Relaxed structures: Fm-3m Au(111) on I41/amd ThSiO4(110)

13 cells of Au(111) on 3 of ThSiO4(110), with [13-4] along [1-10]; the film is strained by +4.6% and −3.9% in the plane and −0.5% along its normal. The learned potential PET-MAD placed the film on the substrate, for up to three pairs of terminations. DFT then relaxed up to 6 Å on each side of the interface, with the rest of the substrate held and the rest of the film rigid, and the same atoms of each slab alone.

The interface (Au65O96Si24Th24), relaxed in r2SCAN+rVV10:
209
Lattice="-8.5313 5.3604 0 -0.7864 -10.7208 0 0 0 44.8" pbc="T T F"
O -2.158 -9.453 6.878
O -1.992 -6.628 6.869
O -4.739 -4.093 6.878
O -4.573 -1.268 6.869
O -7.321 1.268 6.878
O -7.155 4.093 6.869
Si -2.077 -8.038 7.682
Si -4.659 -2.678 7.682
Si -7.241 2.683 7.682
Th -6.341 -5.362 7.838
Th -8.923 -0.001 7.838
Th -2.973 -0.001 7.838
O -3.444 -8.332 8.621
O -0.713 -7.737 8.625
O -6.025 -2.971 8.621
O -3.295 -2.376 8.625
O -8.607 2.389 8.621
O -5.876 2.984 8.625
O -4.707 -5.738 9.411
O -7.983 -4.978 9.404
O -2.033 -4.978 9.404
O -7.288 -0.378 9.411
O -1.339 -0.378 9.411
O -4.615 0.383 9.404
Si -0.786 -10.719 10.283
Th -5.05 -8.038 10.278
Si -3.368 -5.358 10.283
Th -7.632 -2.678 10.278
Th -1.682 -2.678 10.278
Si -5.949 0.002 10.283
O -0.975 -9.367 11.173
O -3.176 -6.707 11.176
O -3.557 -4.007 11.173
O -5.758 -1.347 11.176
O -6.138 1.354 11.173
O -8.34 4.014 11.176
O -6.153 -6.717 11.899
O -6.535 -4.002 11.902
O -0.585 -4.002 11.902
O -8.734 -1.357 11.899
O -2.785 -1.356 11.899
O -3.167 1.359 11.902
Th -2.077 -8.041 12.784
Si -6.343 -5.36 12.784
Si -0.393 -5.36 12.784
Th -4.659 -2.68 12.784
Si -2.975 0 12.784
Th -7.24 2.68 12.784
O -7.653 -5.77 13.675
O -1.703 -5.77 13.675
O -5.033 -4.95 13.675
O -4.285 -0.41 13.675
O -7.614 0.41 13.675
O -1.665 0.41 13.675
O -3.742 -7.631 14.412
O -8.944 -3.09 14.412
O -2.994 -3.09 14.412
O -6.324 -2.27 14.412
O -0.374 -2.27 14.412
O -5.576 2.27 14.412
Th -3.368 -5.36 15.303
Si -7.634 -2.68 15.303
Si -1.684 -2.68 15.303
Th -5.95 0 15.303
Th 0 0 15.303
Si -4.266 2.68 15.303
O -5.251 -6.682 16.194
O -7.434 -4.039 16.194
O -1.485 -4.038 16.194
O -7.833 -1.322 16.194
O -1.883 -1.322 16.194
O -4.066 1.322 16.194
O -1.878 -9.399 16.93
O -2.277 -6.682 16.93
O -4.46 -4.038 16.93
O -4.858 -1.322 16.93
O -7.041 1.322 16.93
O -7.44 4.038 16.93
Si -2.077 -8.041 17.822
Th -6.343 -5.36 17.822
Th -0.393 -5.36 17.822
Si -4.659 -2.68 17.822
Th -2.975 0 17.822
Si -7.24 2.68 17.822
O -3.388 -8.45 18.713
O -0.767 -7.631 18.713
O -5.969 -3.09 18.713
O -3.349 -2.27 18.713
O -8.551 2.27 18.713
O -5.93 3.09 18.713
O -4.678 -5.77 19.449
O -8.008 -4.951 19.449
O -2.058 -4.95 19.449
O -7.26 -0.41 19.449
O -1.31 -0.41 19.449
O -4.639 0.41 19.449
Si -3.368 -5.36 20.341
Th -7.634 -2.68 20.341
Th -1.684 -2.68 20.341
Si -5.95 0 20.341
Si 0 0 20.341
Th -4.266 2.68 20.341
O -0.983 -9.358 21.222
O -3.171 -6.716 21.226
O -3.563 -4.001 21.222
O -5.756 -1.36 21.222
O -6.147 1.357 21.225
O -8.335 3.999 21.224
O -6.129 -6.721 21.991
O -6.548 -4.015 21.978
O -0.596 -4.007 22.004
O -8.721 -1.348 22.002
O -2.768 -1.345 21.973
O -3.187 1.363 21.987
Th -4.659 -2.682 22.839
Th -2.076 -8.025 22.853
Si -6.343 -5.365 22.882
Si -8.922 0.002 22.91
Si -2.971 0.005 22.874
Th -7.239 2.671 22.854
O -7.679 -5.777 23.743
O -1.636 0.421 23.734
O -1.717 -5.755 23.793
O -5.023 -4.951 23.765
O -4.292 -0.41 23.757
O -7.591 0.4 23.784
O -3.7 -7.613 24.481
O -8.989 -3.055 24.495
O -3.04 -3.064 24.46
O -6.269 -2.302 24.475
O -0.324 -2.301 24.499
O -5.613 2.26 24.486
Th -3.39 -5.338 25.403
Si -7.616 -2.7 25.362
Si -1.706 -2.643 25.355
Th -5.918 -0.016 25.39
Th -0.005 0.003 25.357
Si -4.26 2.677 25.35
O -7.51 -4.124 26.137
O -1.828 -1.216 26.117
O -5.204 -6.662 26.184
O -1.639 -4.004 26.239
O -7.686 -1.321 26.218
O -4.096 1.29 26.17
Au -1.201 -8.296 28.443
Au -4.806 -4.113 28.419
Au -4.093 -1.267 28.447
Au -7.752 2.904 28.421
Au -5.79 -6.946 28.502
Au -2.963 -6.212 28.469
Au -7.733 -4.906 28.518
Au -1.145 -0.424 28.511
Au -8.727 -0.017 28.538
Au -6.003 0.785 28.495
Au -3.143 1.572 28.46
Au -2.083 -3.266 28.59
Au -6.779 -2.103 28.56
Au -2.901 -0.021 30.835
Au -4.798 2.057 30.835
Au -6.672 4.131 30.844
Au -0.858 -9.9 30.872
Au -2.814 -7.878 30.853
Au -4.667 -5.775 30.852
Au -1.87 -4.983 30.886
Au -6.561 -3.724 30.865
Au -3.764 -2.88 30.877
Au -0.962 -2.06 30.87
Au -8.517 -1.701 30.851
Au -5.696 -0.816 30.895
Au -7.616 1.24 30.872
Au -2.555 -9.485 33.206
Au -4.464 -7.423 33.206
Au -1.657 -6.598 33.206
Au -6.372 -5.361 33.206
Au -3.566 -4.537 33.206
Au -0.759 -3.712 33.206
Au -8.28 -3.299 33.206
Au -5.474 -2.475 33.206
Au -2.667 -1.65 33.206
Au -7.382 -0.413 33.206
Au -4.575 0.412 33.206
Au -6.484 2.473 33.206
Au -8.392 4.535 33.206
Au -1.38 -8.261 35.565
Au -6.095 -7.024 35.565
Au -3.289 -6.199 35.565
Au -0.482 -5.375 35.565
Au -8.003 -4.962 35.565
Au -5.197 -4.138 35.565
Au -2.39 -3.313 35.565
Au -7.105 -2.076 35.565
Au -4.299 -1.251 35.565
Au -1.492 -0.426 35.565
Au -6.207 0.811 35.565
Au -3.4 1.635 35.565
Au -8.115 2.872 35.565
Au -1.107 -9.935 37.978
Au -3.015 -7.873 37.978
Au -4.923 -5.811 37.978
Au -2.117 -4.987 37.978
Au -6.831 -3.75 37.978
Au -4.025 -2.925 37.978
Au -1.218 -2.1 37.978
Au -8.74 -1.688 37.978
Au -5.933 -0.863 37.978
Au -3.127 -0.038 37.978
Au -7.841 1.198 37.978
Au -5.035 2.023 37.978
Au -6.943 4.085 37.978

The strained slab of Fm-3m Au(111) alone (Au65), relaxed in r2SCAN+rVV10:
65
Lattice="-8.5313 5.3604 0 -0.7864 -10.7208 0 0 0 23.04" pbc="T T F"
Au -1.054 -8.229 6.789
Au -5.77 -6.993 6.788
Au -2.964 -6.169 6.788
Au -7.678 -4.931 6.788
Au -4.872 -4.108 6.788
Au -2.066 -3.282 6.789
Au -6.779 -2.045 6.789
Au -3.973 -1.219 6.789
Au -1.167 -0.396 6.788
Au -8.689 0.016 6.79
Au -5.881 0.843 6.789
Au -3.074 1.667 6.788
Au -7.791 2.903 6.789
Au -0.81 -9.896 9.175
Au -2.719 -7.834 9.175
Au -4.626 -5.772 9.175
Au -1.82 -4.947 9.176
Au -6.534 -3.711 9.175
Au -3.728 -2.885 9.175
Au -0.921 -2.061 9.175
Au -8.443 -1.649 9.176
Au -5.637 -0.824 9.175
Au -2.83 0 9.176
Au -7.544 1.238 9.175
Au -4.737 2.063 9.176
Au -6.646 4.124 9.175
Au -2.477 -9.489 11.517
Au -4.385 -7.427 11.517
Au -1.579 -6.602 11.517
Au -6.294 -5.365 11.517
Au -3.487 -4.541 11.517
Au -0.681 -3.716 11.517
Au -8.202 -3.304 11.517
Au -5.395 -2.479 11.517
Au -2.589 -1.654 11.517
Au -7.304 -0.417 11.517
Au -4.497 0.407 11.517
Au -6.405 2.469 11.517
Au -8.314 4.531 11.517
Au -1.302 -8.265 13.876
Au -6.017 -7.028 13.876
Au -3.21 -6.203 13.876
Au -0.404 -5.379 13.876
Au -7.925 -4.966 13.876
Au -5.119 -4.142 13.876
Au -2.312 -3.317 13.876
Au -7.027 -2.08 13.876
Au -4.22 -1.255 13.876
Au -1.414 -0.431 13.876
Au -6.128 0.806 13.876
Au -3.322 1.631 13.876
Au -8.037 2.868 13.876
Au -1.028 -9.939 16.289
Au -2.937 -7.877 16.289
Au -4.845 -5.815 16.289
Au -2.038 -4.991 16.289
Au -6.753 -3.754 16.289
Au -3.946 -2.929 16.289
Au -1.14 -2.104 16.289
Au -8.661 -1.692 16.289
Au -5.855 -0.867 16.289
Au -3.048 -0.043 16.289
Au -7.763 1.194 16.289
Au -4.957 2.019 16.289
Au -6.865 4.081 16.289
